Relaxed structures from a DFT study of CH3C(C)CHC(CH2)CH3 adsorbed on Ru(0001)

They can include metastable forms and reference structures, such as a clean host or a free molecule. Learned potentials proposed many of the starting structures, and made any amorphous part.

A slab (C7H9Ru64), relaxed in rev-vdW-DF2 with the first 32 atoms held:
80
Lattice="10.8425 0 0 -5.4212 9.3898 0 0 0 22.5" pbc="T T F"
Ru 0 1.565 6
Ru 2.711 1.565 6
Ru 5.421 1.565 6
Ru 8.132 1.565 6
Ru -1.355 3.912 6
Ru 1.355 3.912 6
Ru 4.066 3.912 6
Ru 6.777 3.912 6
Ru -2.711 6.26 6
Ru 0 6.26 6
Ru 2.711 6.26 6
Ru 5.421 6.26 6
Ru -4.066 8.607 6
Ru -1.355 8.607 6
Ru 1.355 8.607 6
Ru 4.066 8.607 6
Ru 1.355 0.783 8.138
Ru 4.066 0.783 8.138
Ru 6.777 0.783 8.138
Ru 9.487 0.783 8.138
Ru 0 3.13 8.138
Ru 2.711 3.13 8.138
Ru 5.421 3.13 8.138
Ru 8.132 3.13 8.138
Ru -1.355 5.477 8.138
Ru 1.355 5.477 8.138
Ru 4.066 5.477 8.138
Ru 6.777 5.477 8.138
Ru -2.711 7.825 8.138
Ru 0 7.825 8.138
Ru 2.711 7.825 8.138
Ru 5.421 7.825 8.138
Ru 1.351 8.605 10.23
Ru 8.131 1.547 10.271
Ru 0.001 1.558 10.273
Ru 2.706 1.567 10.272
Ru 5.425 1.552 10.27
Ru -1.346 3.916 10.273
Ru 1.359 3.898 10.278
Ru 4.073 3.912 10.273
Ru 6.781 3.912 10.27
Ru 2.712 6.25 10.271
Ru -2.699 6.256 10.264
Ru 0.002 6.267 10.276
Ru 5.431 6.254 10.267
Ru -4.056 8.607 10.267
Ru -1.339 8.603 10.268
Ru 4.079 8.601 10.256
Ru 1.381 0.771 12.325
Ru 4.03 0.804 12.329
Ru 0.021 3.146 12.326
Ru 2.716 3.135 12.329
Ru 5.385 3.145 12.32
Ru 8.119 3.134 12.347
Ru 1.353 5.431 12.326
Ru -1.335 5.514 12.339
Ru 4.076 5.462 12.325
Ru 6.779 5.498 12.325
Ru -2.697 7.827 12.338
Ru 2.765 7.793 12.35
Ru 5.465 7.809 12.321
Ru 9.535 0.775 12.427
Ru -0.051 7.795 12.425
Ru 6.793 0.891 12.466
C 1.318 8.62 13.61
C 7.69 1.824 14.229
H 7.889 2.963 14.283
C 8.97 1.112 14.526
C 2.384 8.198 14.472
C 3.542 9.076 14.602
H 6.881 1.726 14.977
H -0.635 2.853 14.951
H 1.497 6.327 15.089
H 4.417 8.615 15.078
H 0.121 1.297 15.383
C -0.833 1.843 15.353
C 2.267 7.036 15.428
H 3.223 6.498 15.518
H 9.644 1.968 16.39
H 1.981 7.397 16.433

A slab (C7H9Ru64), relaxed in rev-vdW-DF2 with the first 32 atoms held:
80
Lattice="10.8425 0 0 -5.4212 9.3898 0 0 0 22.5" pbc="T T F"
Ru 0 1.565 6
Ru 2.711 1.565 6
Ru 5.421 1.565 6
Ru 8.132 1.565 6
Ru -1.355 3.912 6
Ru 1.355 3.912 6
Ru 4.066 3.912 6
Ru 6.777 3.912 6
Ru -2.711 6.26 6
Ru 0 6.26 6
Ru 2.711 6.26 6
Ru 5.421 6.26 6
Ru -4.066 8.607 6
Ru -1.355 8.607 6
Ru 1.355 8.607 6
Ru 4.066 8.607 6
Ru 1.355 0.783 8.138
Ru 4.066 0.783 8.138
Ru 6.777 0.783 8.138
Ru 9.487 0.783 8.138
Ru 0 3.13 8.138
Ru 2.711 3.13 8.138
Ru 5.421 3.13 8.138
Ru 8.132 3.13 8.138
Ru -1.355 5.477 8.138
Ru 1.355 5.477 8.138
Ru 4.066 5.477 8.138
Ru 6.777 5.477 8.138
Ru -2.711 7.825 8.138
Ru 0 7.825 8.138
Ru 2.711 7.825 8.138
Ru 5.421 7.825 8.138
Ru 6.785 3.897 10.235
Ru 2.709 6.256 10.245
Ru 0.005 1.563 10.269
Ru 2.719 1.561 10.271
Ru 5.437 1.559 10.27
Ru 8.134 1.569 10.276
Ru -1.361 3.901 10.272
Ru 1.364 3.912 10.274
Ru 4.083 3.909 10.271
Ru -2.7 6.254 10.268
Ru 0.013 6.252 10.277
Ru 5.422 6.262 10.258
Ru -4.058 8.604 10.266
Ru -1.348 8.602 10.27
Ru 1.367 8.591 10.28
Ru 4.072 8.602 10.277
Ru 6.784 0.729 12.326
Ru 1.353 0.78 12.325
Ru 4.078 0.786 12.33
Ru 9.485 0.798 12.332
Ru -0.031 3.122 12.333
Ru 2.725 3.081 12.322
Ru -1.312 5.494 12.321
Ru -2.693 7.833 12.323
Ru -0.02 7.828 12.325
Ru 5.45 7.877 12.329
Ru 5.362 3.071 12.386
Ru 8.19 3.1 12.438
Ru 1.338 5.47 12.352
Ru 4.047 5.477 12.448
Ru 6.786 5.535 12.353
Ru 2.709 7.833 12.351
C 6.742 3.865 13.614
C 2.899 6.124 14.236
C 6.616 5.02 14.472
H 1.904 5.732 14.548
C 5.356 5.774 14.458
H 2.996 7.2 14.519
C 4.015 5.228 14.552
H 5.469 6.834 14.753
H 2.807 3.459 14.915
H 4.554 3.218 15.189
H -2.18 5.026 15.157
C 3.732 3.941 15.284
C 7.681 5.418 15.461
H -3.094 6.515 15.545
H 3.58 4.162 16.357
H 7.441 5.016 16.461

A slab (C7H9Ru64), relaxed in rev-vdW-DF2 with the first 32 atoms held:
80
Lattice="10.8425 0 0 -5.4212 9.3898 0 0 0 22.5" pbc="T T F"
Ru 0 1.565 6
Ru 2.711 1.565 6
Ru 5.421 1.565 6
Ru 8.132 1.565 6
Ru -1.355 3.912 6
Ru 1.355 3.912 6
Ru 4.066 3.912 6
Ru 6.777 3.912 6
Ru -2.711 6.26 6
Ru 0 6.26 6
Ru 2.711 6.26 6
Ru 5.421 6.26 6
Ru -4.066 8.607 6
Ru -1.355 8.607 6
Ru 1.355 8.607 6
Ru 4.066 8.607 6
Ru 1.355 0.783 8.138
Ru 4.066 0.783 8.138
Ru 6.777 0.783 8.138
Ru 9.487 0.783 8.138
Ru 0 3.13 8.138
Ru 2.711 3.13 8.138
Ru 5.421 3.13 8.138
Ru 8.132 3.13 8.138
Ru -1.355 5.477 8.138
Ru 1.355 5.477 8.138
Ru 4.066 5.477 8.138
Ru 6.777 5.477 8.138
Ru -2.711 7.825 8.138
Ru 0 7.825 8.138
Ru 2.711 7.825 8.138
Ru 5.421 7.825 8.138
Ru 6.781 3.899 10.241
Ru -4.065 8.607 10.232
Ru 0.006 1.559 10.274
Ru 2.717 1.556 10.265
Ru 5.428 1.567 10.279
Ru 8.136 1.558 10.27
Ru -1.353 3.905 10.293
Ru 1.365 3.907 10.268
Ru 4.083 3.899 10.275
Ru -2.698 6.274 10.258
Ru 0.017 6.254 10.27
Ru 2.711 6.254 10.272
Ru 5.425 6.254 10.27
Ru -1.351 8.598 10.267
Ru 1.364 8.585 10.28
Ru 4.066 8.598 10.274
Ru 6.777 0.727 12.326
Ru 1.364 0.799 12.325
Ru 4.086 0.799 12.329
Ru 9.47 0.794 12.33
Ru -0.004 3.111 12.332
Ru 2.739 3.125 12.333
Ru -1.32 5.47 12.347
Ru 1.358 5.462 12.329
Ru 4.029 5.488 12.323
Ru 0.026 7.827 12.324
Ru 2.721 7.812 12.331
Ru 5.415 7.823 12.35
Ru 5.359 3.074 12.422
Ru 8.214 3.058 12.396
Ru 6.769 5.49 12.374
Ru -2.698 7.843 12.441
C 6.808 3.82 13.615
C -3.953 8.17 14.244
H -1.878 5.349 14.335
C -2.886 5.868 14.25
H 5.859 7.7 14.321
C 6.819 4.973 14.48
C -2.816 7.315 14.539
H -3.957 9.155 14.733
H 4.794 4.862 15.224
H -0.773 7.316 15.258
H -1.599 8.888 15.397
C -1.738 7.801 15.477
C 5.789 5.199 15.552
H 5.729 6.251 15.864
H 6.069 4.605 16.439
H -2.01 7.559 16.521

A slab (C7H9Ru64), relaxed in rev-vdW-DF2 with the first 32 atoms held:
80
Lattice="10.8425 0 0 -5.4212 9.3898 0 0 0 22.5" pbc="T T F"
Ru 0 1.565 6
Ru 2.711 1.565 6
Ru 5.421 1.565 6
Ru 8.132 1.565 6
Ru -1.355 3.912 6
Ru 1.355 3.912 6
Ru 4.066 3.912 6
Ru 6.777 3.912 6
Ru -2.711 6.26 6
Ru 0 6.26 6
Ru 2.711 6.26 6
Ru 5.421 6.26 6
Ru -4.066 8.607 6
Ru -1.355 8.607 6
Ru 1.355 8.607 6
Ru 4.066 8.607 6
Ru 1.355 0.783 8.138
Ru 4.066 0.783 8.138
Ru 6.777 0.783 8.138
Ru 9.487 0.783 8.138
Ru 0 3.13 8.138
Ru 2.711 3.13 8.138
Ru 5.421 3.13 8.138
Ru 8.132 3.13 8.138
Ru -1.355 5.477 8.138
Ru 1.355 5.477 8.138
Ru 4.066 5.477 8.138
Ru 6.777 5.477 8.138
Ru -2.711 7.825 8.138
Ru 0 7.825 8.138
Ru 2.711 7.825 8.138
Ru 5.421 7.825 8.138
Ru 6.797 3.892 10.245
Ru 0.001 1.564 10.262
Ru 2.717 1.564 10.26
Ru 5.428 1.566 10.268
Ru 8.147 1.566 10.282
Ru -1.352 3.9 10.258
Ru 1.355 3.91 10.266
Ru 4.077 3.909 10.266
Ru -2.712 6.263 10.275
Ru 0.002 6.257 10.278
Ru 2.723 6.262 10.27
Ru 5.432 6.256 10.264
Ru -4.058 8.603 10.266
Ru -1.349 8.607 10.27
Ru 1.357 8.608 10.272
Ru 4.076 8.598 10.275
Ru 9.492 0.735 12.328
Ru 1.354 0.79 12.33
Ru 4.071 0.792 12.321
Ru 6.785 0.753 12.328
Ru 2.693 3.132 12.324
Ru 1.403 5.499 12.321
Ru 4.036 5.488 12.313
Ru 0.02 7.847 12.325
Ru 2.713 7.828 12.324
Ru 5.423 7.838 12.319
Ru -2.708 7.88 12.335
Ru 0.096 3.082 12.396
Ru 5.391 3.115 12.353
Ru 6.759 5.512 12.4
Ru -1.337 5.579 12.416
Ru 8.1 3.07 12.484
C -1.243 3.867 13.597
C 6.699 3.93 14.057
H 7.508 3.161 14.346
H 5.724 3.496 14.42
C -1.296 4.957 14.53
C 6.965 5.29 14.536
C -2.5 5.738 14.628
H 0.809 4.916 15.021
H 4.927 5.717 15.134
H -2.377 6.707 15.13
C -0.138 5.298 15.435
C 5.956 5.978 15.426
H 6.055 7.072 15.362
H -0.051 6.387 15.572
H -0.288 4.836 16.426
H 6.106 5.676 16.479

A slab (C7H9Ru64), relaxed in rev-vdW-DF2 with the first 32 atoms held:
80
Lattice="10.8425 0 0 -5.4212 9.3898 0 0 0 22.5" pbc="T T F"
Ru 0 1.565 6
Ru 2.711 1.565 6
Ru 5.421 1.565 6
Ru 8.132 1.565 6
Ru -1.355 3.912 6
Ru 1.355 3.912 6
Ru 4.066 3.912 6
Ru 6.777 3.912 6
Ru -2.711 6.26 6
Ru 0 6.26 6
Ru 2.711 6.26 6
Ru 5.421 6.26 6
Ru -4.066 8.607 6
Ru -1.355 8.607 6
Ru 1.355 8.607 6
Ru 4.066 8.607 6
Ru 1.355 0.783 8.138
Ru 4.066 0.783 8.138
Ru 6.777 0.783 8.138
Ru 9.487 0.783 8.138
Ru 0 3.13 8.138
Ru 2.711 3.13 8.138
Ru 5.421 3.13 8.138
Ru 8.132 3.13 8.138
Ru -1.355 5.477 8.138
Ru 1.355 5.477 8.138
Ru 4.066 5.477 8.138
Ru 6.777 5.477 8.138
Ru -2.711 7.825 8.138
Ru 0 7.825 8.138
Ru 2.711 7.825 8.138
Ru 5.421 7.825 8.138
Ru 1.365 3.899 10.233
Ru 0.016 1.558 10.268
Ru 2.714 1.57 10.286
Ru 5.426 1.562 10.264
Ru 8.139 1.565 10.275
Ru -1.349 3.918 10.278
Ru 4.06 3.908 10.274
Ru 6.785 3.913 10.267
Ru -2.71 6.252 10.258
Ru 0 6.257 10.266
Ru 2.724 6.262 10.259
Ru 5.438 6.255 10.275
Ru -4.064 8.593 10.28
Ru -1.348 8.597 10.267
Ru 1.361 8.609 10.266
Ru 4.072 8.601 10.268
Ru 1.358 0.734 12.328
Ru 4.047 0.805 12.33
Ru 6.791 0.81 12.324
Ru 9.492 0.774 12.335
Ru 5.393 3.127 12.339
Ru 8.137 3.117 12.336
Ru 6.762 5.449 12.33
Ru 1.366 5.523 12.338
Ru 4.116 5.496 12.33
Ru -2.736 7.826 12.319
Ru 2.736 7.829 12.322
Ru 5.407 7.819 12.33
Ru -0.09 3.058 12.371
Ru 2.773 3.1 12.43
Ru -0.001 7.846 12.364
Ru -1.318 5.498 12.452
C 1.303 3.842 13.57
C 0.975 4.926 14.443
C -0.202 7.739 14.507
C -0.497 5.22 14.564
C -1.02 6.536 14.675
H 0.843 7.66 14.827
H -2.921 7.592 14.879
H -0.671 8.645 14.913
H -1.111 4.422 15.003
H -3.013 5.843 15.241
H 2.937 5.039 15.335
C -2.373 6.734 15.316
C 1.896 5.287 15.588
H 1.845 6.35 15.861
H -2.221 6.976 16.385
H 1.611 4.704 16.483
